Relaxed structures: P-31m BaSb2O6(10-12) on I41/a AgTcO4(001)

1 cell of BaSb2O6(10-12) on 2 of AgTcO4(001), with [1-210] along [100]; the film is strained by −1.6% and −3.7% in the plane and +3.4% along its normal. The learned potential PET-MAD placed the film on the substrate, for up to three pairs of terminations. DFT then relaxed up to 6 Å on each side of the interface, with the rest of the substrate held and the rest of the film rigid, and the same atoms of each slab alone.

The interface (16 Ag, 8 Ba, 112 O, 16 Sb and 16 Tc atoms), relaxed in r2SCAN+rVV10:
168
Lattice="5.2266 0 0 0 10.4532 0 0 0 57.6" pbc="T T F"
O 3.758 0.839 7.074
O 1.46 4.388 7.073
O 3.758 6.066 7.074
O 1.46 9.615 7.073
Tc 2.61 5.226 8.022
Tc 2.61 10.452 8.022
Ag 5.222 2.613 8.156
Ag 5.222 7.839 8.156
O 1.785 1.201 8.969
O 3.436 4.027 8.972
O 1.785 6.427 8.969
O 3.436 9.254 8.972
O 4.447 1.225 10.062
O 0.774 4.006 10.055
O 4.447 6.452 10.062
O 0.774 9.233 10.055
Ag 2.609 2.612 10.938
Ag 2.609 7.839 10.938
Tc 5.226 0.001 11.001
Tc 5.226 5.227 11.001
O 1.219 0.755 11.96
O 4.009 4.471 11.961
O 1.219 5.981 11.96
O 4.009 9.697 11.961
O 4 1.883 12.947
O 1.227 3.343 12.947
O 4 7.11 12.947
O 1.227 8.57 12.947
Ag 2.613 0 13.913
Tc 0 2.613 13.913
Ag 2.613 5.227 13.913
Tc 0 7.84 13.913
O 0.73 1.387 14.879
O 4.497 3.84 14.879
O 0.73 6.613 14.879
O 4.497 9.067 14.879
O 3.343 1.387 15.808
O 1.883 3.84 15.808
O 3.343 6.613 15.808
O 1.883 9.067 15.808
Ag 0 0 16.775
Tc 2.613 2.613 16.775
Ag 0 5.227 16.775
Tc 2.613 7.84 16.775
O 1.387 1.883 17.741
O 3.84 3.343 17.741
O 1.387 7.11 17.741
O 3.84 8.57 17.741
O 3.84 0.73 18.67
O 1.387 4.497 18.67
O 3.84 5.957 18.67
O 1.387 9.723 18.67
Tc 2.613 0 19.636
Ag 0 2.613 19.636
Tc 2.613 5.227 19.636
Ag 0 7.84 19.636
O 1.883 1.227 20.602
O 3.343 4 20.602
O 1.883 6.453 20.602
O 3.343 9.226 20.602
O 4.497 1.227 21.531
O 0.73 4 21.531
O 4.497 6.453 21.531
O 0.73 9.226 21.531
Tc 0 0 22.497
Ag 2.613 2.613 22.497
Tc 0 5.227 22.497
Ag 2.613 7.84 22.497
O 1.227 0.73 23.464
O 4 4.497 23.464
O 1.227 5.957 23.464
O 4 9.723 23.464
O 4.03 7.124 24.342
O 1.237 3.329 24.437
O 1.233 8.601 24.428
O 3.985 1.851 24.496
Tc 0.033 2.564 25.418
Ag 2.587 5.16 25.365
Tc 5.212 7.858 25.361
Ag 2.623 0 25.465
O 0.739 6.629 26.312
O 4.458 9.086 26.319
O 0.781 1.338 26.364
O 4.543 3.769 26.427
O 3.384 6.665 27.034
O 1.965 3.78 27.434
O 1.791 9.05 27.378
O 3.307 1.256 27.75
Tc 2.632 7.755 28.136
Ag 5.033 5.09 28.158
Tc 2.367 2.489 28.511
Ag 5.121 10.307 28.684
O 1.528 6.772 29.075
O 3.819 8.439 29.146
O 0.895 1.878 29.18
O 3.253 3.154 29.809
O 4.482 5.801 30.148
O 0.903 8.957 30.519
Sb 0.436 7.067 30.895
O 3.809 0.182 31.38
Ba 0.202 3.539 31.608
O 1.588 6.01 31.901
O 1.155 1.063 32.027
Sb 0.148 9.805 32.213
O 4.669 7.927 32.354
Sb 2.79 0.61 33.045
O 3.401 2.504 33.027
O 1.768 9.366 33.254
O 4.39 10.245 33.892
O 1.129 3.855 34.038
Ba 2.775 7.106 34.04
O 3.775 4.765 34.596
Sb 2.761 3.074 34.829
O 2.162 1.195 34.865
O 0.76 6.236 35.576
Sb 0.152 4.354 35.685
O 4.36 2.672 35.919
Ba 0.154 0.394 36.513
O 1.773 3.561 36.499
O 3.76 7.683 36.526
O 1.157 8.562 37.14
Sb 0.146 6.872 37.353
O 4.758 4.991 37.451
O 3.389 10.007 38.099
Sb 2.774 8.125 38.196
O 1.763 6.436 38.41
Ba 2.767 4.15 39.037
O 4.386 7.317 39.023
O 1.147 0.986 39.05
O 3.77 1.865 39.664
Sb 2.76 0.175 39.877
O 2.144 8.748 39.975
O 0.776 3.31 40.623
Sb 0.16 1.428 40.72
O 4.376 10.192 40.934
O 1.773 0.62 41.547
O 3.76 4.742 41.574
Ba 0.154 7.906 41.561
O 1.157 5.621 42.188
Sb 0.146 3.931 42.401
O 4.758 2.05 42.499
O 3.389 7.066 43.147
Sb 2.774 5.184 43.244
O 1.763 3.495 43.459
Ba 2.767 1.209 44.085
O 4.386 4.376 44.071
O 1.147 8.498 44.098
O 3.77 9.377 44.713
Sb 2.764 7.692 44.916
O 2.149 5.813 45.017
O 0.755 0.393 45.768
Sb 0.155 8.969 45.789
O 4.374 7.267 46.002
Ba 0.159 4.906 46.534
O 1.794 8.182 46.574
O 3.724 1.777 46.734
O 1.135 2.673 47.366
Sb 0.109 0.985 47.591
O 4.757 9.515 47.621
O 3.41 4.173 48.112
Sb 2.752 2.27 48.438
O 1.746 0.543 48.643
O 1.184 6.079 48.716
Ba 2.655 8.492 48.974
O 4.335 1.448 49.238
Sb 2.486 5.059 49.589
O 2.047 3.236 50.091
O 3.466 6.352 50.474

The strained slab of P-31m BaSb2O6(10-12) alone (8 Ba, 48 O and 16 Sb atoms), relaxed in r2SCAN+rVV10:
72
Lattice="5.2266 0 0 0 10.4532 0 0 0 33.6" pbc="T T F"
O 4.685 5.735 6.645
O 0.85 8.844 7.036
Sb 0.436 7.018 7.536
O 3.797 0.158 7.89
Ba 0.244 3.571 8.135
O 1.728 5.999 8.418
O 1.159 1.063 8.479
Sb 0.15 9.797 8.692
O 4.726 7.894 9.009
Sb 2.793 0.622 9.53
O 3.369 2.543 9.496
O 1.768 9.395 9.759
O 4.406 10.292 10.388
O 1.113 3.88 10.546
Ba 2.756 7.156 10.591
O 3.765 4.786 11.107
O 2.153 1.223 11.35
Sb 2.752 3.094 11.324
O 0.749 6.25 12.093
Sb 0.141 4.369 12.198
O 4.35 2.685 12.416
Ba 0.146 0.411 13.024
O 1.765 3.578 13.01
O 3.752 7.7 13.038
O 1.149 8.579 13.652
Sb 0.138 6.889 13.864
O 4.75 5.009 13.963
O 3.381 10.024 14.61
Sb 2.766 8.143 14.707
O 1.755 6.453 14.922
Ba 2.759 4.168 15.548
O 4.378 7.334 15.534
O 1.139 1.003 15.562
O 3.762 1.882 16.176
Sb 2.752 0.192 16.388
O 2.136 8.765 16.487
O 0.768 3.327 17.134
Sb 0.152 1.445 17.231
O 4.368 10.209 17.446
O 1.765 0.637 18.058
O 3.752 4.759 18.086
Ba 0.146 7.924 18.072
O 1.149 5.638 18.7
Sb 0.138 3.948 18.912
O 4.75 2.068 19.011
O 3.381 7.083 19.658
Sb 2.766 5.202 19.755
O 1.755 3.512 19.97
Ba 2.759 1.227 20.596
O 4.378 4.394 20.582
O 1.139 8.515 20.61
O 3.762 9.394 21.224
Sb 2.756 7.709 21.428
O 2.141 5.831 21.529
O 0.747 0.41 22.279
Sb 0.147 8.986 22.301
O 4.366 7.285 22.513
Ba 0.151 4.924 23.045
O 1.786 8.2 23.086
O 3.715 1.794 23.246
O 1.127 2.69 23.878
Sb 0.101 1.002 24.103
O 4.749 9.532 24.133
O 3.402 4.191 24.624
Sb 2.744 2.287 24.95
O 1.738 0.56 25.155
O 1.176 6.096 25.228
Ba 2.647 8.509 25.486
O 4.327 1.465 25.75
Sb 2.478 5.077 26.101
O 2.039 3.254 26.602
O 3.458 6.37 26.986
